Relaxed point defects in Cs3Zr7BCl20 (R-3c)

Each is one defect in a periodic cell, named by the atoms that it adds and removes. Nearby atoms may have rearranged, and its site needn't be the most stable one. Unless it was free, the lattice is the bulk crystal's, which may come from another functional.

One interstitial H atom (B2Cl40Cs6HZr14, charge +1), loosely relaxed in r2SCAN+rVV10:
63
Lattice="-6.3357 -10.9738 0 -12.6715 0 0 -6.3357 -3.6579 -11.5445" pbc="T T T"
B -12.629 -14.566 -11.519
Cl -19.101 -7.291 -11.534
Cl -19.008 -10.989 -11.12
Zr -13.604 -12.986 -10.196
Zr -7.363 -5.306 -10.176
Zr -17.118 -3.769 -10.199
Cl -17.824 -13.039 -8.661
Cl -21.387 -10.986 -8.667
Zr -19.013 -10.987 -8.659
Cl -14.619 -11.012 -8.677
Cl -11.584 -9.071 -8.716
Cl -17.824 -8.935 -8.66
Cl -14.736 -7.394 -8.72
Cl -8.509 -7.164 -8.668
Cl -11.704 -5.507 -8.718
Cl -14.9 -3.817 -8.683
Cl -11.608 -12.906 -8.637
Cl -18.046 -5.488 -8.604
Cl -8.405 -3.623 -8.604
Zr -13.552 -8.983 -7.118
Zr -10.803 -7.25 -7.112
Zr -13.676 -5.736 -7.119
Cl -19.017 -10.985 -6.2
Cl -12.558 -10.918 -5.77
Cl -15.731 -9.224 -5.787
Cl -9.504 -9.018 -5.786
Cs -19.009 -7.333 -5.769
B -12.68 -7.322 -5.78
Cl -15.852 -5.629 -5.771
Cl -9.621 -5.423 -5.767
Cl -12.794 -3.727 -5.79
Cs -9.496 -1.835 -5.784
Cs -3.188 -1.846 -5.795
Cl -6.344 -3.676 -5.357
Zr -11.679 -8.907 -4.441
Zr -14.553 -7.395 -4.442
Zr -11.802 -5.663 -4.444
Cl -13.753 -1.756 -2.987
Cl -16.942 -11.059 -2.947
Cl -10.459 -10.829 -2.873
Cl -7.342 -9.166 -2.941
Cl -16.834 -7.491 -2.879
Cl -7.522 -5.723 -2.89
Zr -6.339 -3.667 -2.895
Cl -3.967 -3.664 -2.892
Cl -10.709 -3.633 -2.881
Cl -7.511 -1.606 -2.895
Cl -13.649 -9.138 -2.838
Cl -10.619 -7.25 -2.839
Cl -13.768 -5.571 -2.843
Zr -8.271 -10.923 -1.379
Zr -18.021 -9.392 -1.391
Zr -11.774 -1.712 -1.384
Cl -6.347 -3.672 -0.436
H -13.292 -1.103 -0.448
Cl -15.872 -9.297 -0.003
Cl -9.418 -9.099 -0.008
Cl -6.247 -7.422 -0.019
Cs -15.851 -5.514 -0.01
Cs -9.498 -5.506 0
Cl -9.611 -1.907 -0.031
Cl -3.205 -1.721 0.001
Cs -6.354 -0.003 -0.001

One interstitial H atom (B2Cl40Cs6HZr14, charge -1), loosely relaxed in r2SCAN+rVV10:
63
Lattice="-6.3357 -10.9738 0 -12.6715 0 0 -6.3357 -3.6579 -11.5445" pbc="T T T"
Cs -18.959 -14.457 -11.466
Cl -22.177 -12.939 -11.538
Cs -22.113 -9.198 -11.527
Cs -15.904 -9.159 -11.497
Cl -18.937 -10.838 -11.285
Zr -13.531 -12.972 -10.21
Zr -7.334 -5.25 -10.219
Zr -17.125 -3.74 -10.215
H -19.966 -12.641 -9.658
Zr -19.139 -11.237 -8.781
Cl -17.91 -9.05 -8.754
Cl -17.501 -13.009 -8.658
Cl -14.557 -10.975 -8.659
Cl -11.626 -9.016 -8.732
Cl -14.775 -7.397 -8.686
Cl -8.574 -7.117 -8.67
Cl -11.746 -5.49 -8.704
Cl -11.564 -12.891 -8.618
Cl -21.495 -10.719 -8.574
Cl -18.035 -5.505 -8.632
Cl -14.946 -3.882 -8.608
Cl -8.324 -3.597 -8.588
Zr -13.56 -8.979 -7.108
Zr -10.816 -7.23 -7.115
Zr -13.705 -5.735 -7.099
Cl -19.071 -11.174 -6.253
Cs -18.963 -7.528 -5.897
Cs -22.165 -12.763 -5.816
Cs -15.869 -12.781 -5.764
Cl -12.552 -10.912 -5.765
Cl -15.735 -9.229 -5.775
Cl -9.513 -8.98 -5.77
B -12.685 -7.317 -5.771
Cl -9.635 -5.402 -5.771
Cl -12.814 -3.73 -5.78
Cl -15.876 -5.64 -5.743
Cl -6.333 -3.651 -5.34
Zr -11.68 -8.9 -4.434
Zr -14.557 -7.394 -4.429
Zr -11.808 -5.656 -4.438
Cl -16.944 -11.041 -2.946
Cl -10.465 -10.812 -2.894
Cl -7.298 -9.153 -2.948
Cl -16.815 -7.468 -2.89
Cl -7.512 -5.721 -2.91
Cl -10.732 -3.657 -2.895
Zr -6.33 -3.667 -2.88
Cl -3.958 -3.655 -2.887
Cl -13.76 -1.744 -2.95
Cl -7.502 -1.607 -2.856
Cl -13.65 -9.144 -2.84
Cl -10.613 -7.24 -2.845
Cl -13.773 -5.565 -2.843
Zr -8.203 -10.9 -1.346
Zr -18.002 -9.386 -1.34
Zr -11.794 -1.659 -1.347
Cl -6.327 -3.684 -0.426
Cl -9.356 -9.058 -0.014
Cl -6.204 -7.377 -0.014
Cl -12.801 -3.586 -0.017
Cl -9.61 -1.903 -0.026
Cl -3.179 -1.675 -0.011
B -12.665 -0.003 -0.006

One Cl vacancy (B2Cl39Cs6Zr14, net moment 1 μB), relaxed in r2SCAN+rVV10:
61
Lattice="6.3357 10.9738 0 6.3357 -10.9738 0 0 29.2635 -11.5445" pbc="T T T"
Cl 9.613 31.146 -11.528
Cl 6.235 36.629 -11.526
B 6.336 40.229 -11.543
Cl 6.341 32.922 -11.119
Zr 5.346 16.689 -10.201
Zr 8.217 18.216 -10.212
Zr 5.462 19.941 -10.203
Cl 4.148 14.769 -8.651
Cl 1.195 19.898 -8.66
Zr 0.006 21.948 -8.658
Cl 4.4 21.948 -8.658
Cl 10.305 21.948 -8.658
Cl 7.433 23.863 -8.71
Cl 1.195 23.997 -8.657
Cl 4.289 25.548 -8.72
Cl 7.32 27.429 -8.709
Cl 4.148 29.126 -8.666
Cl 7.32 16.466 -8.608
Cl 4.289 18.348 -8.597
Cl 7.433 20.032 -8.607
Zr 5.462 23.954 -7.114
Zr 8.217 25.679 -7.105
Zr 5.346 27.206 -7.116
Cl 6.341 10.973 -6.198
B 6.336 3.667 -5.773
Cl 6.235 7.266 -5.791
Cl 9.613 12.749 -5.788
Cl 3.169 12.939 -5.765
Cs 6.341 14.637 -5.761
Cl 9.509 16.359 -5.766
Cl 3.059 16.534 -5.755
Cs 3.182 20.129 -5.772
Cl 6.451 22.019 -5.77
Cs 3.192 9.164 -5.75
Cl 6.562 18.276 -5.274
Zr 7.322 2.075 -4.43
Zr 4.454 3.603 -4.443
Zr 7.209 5.328 -4.433
Cl 8.354 10.901 -2.955
Cl 5.121 -1.468 -2.902
Cl 2.191 3.528 -2.889
Cl 5.205 5.463 -2.866
Cl 8.282 7.316 -2.886
Zr 12.405 7.316 -2.886
Cl 5.205 9.169 -2.906
Cl 2.191 11.104 -2.883
Cl 5.356 12.75 -2.947
Cl 5.121 16.1 -2.871
Cl 5.356 1.881 -2.826
Cl 8.354 3.731 -2.817
Zr 7.209 9.304 -1.339
Zr 4.454 11.029 -1.329
Zr 7.322 12.557 -1.342
Cl 6.562 -3.645 -0.498
Cl 6.451 -7.387 -0.003
Cs 3.182 -5.497 0
Cl 3.059 -1.902 -0.018
Cl 9.509 -1.727 -0.007
Cs 6.341 -0.005 -0.011
Cl 3.169 1.692 -0.007
Cs 3.192 5.468 -0.022
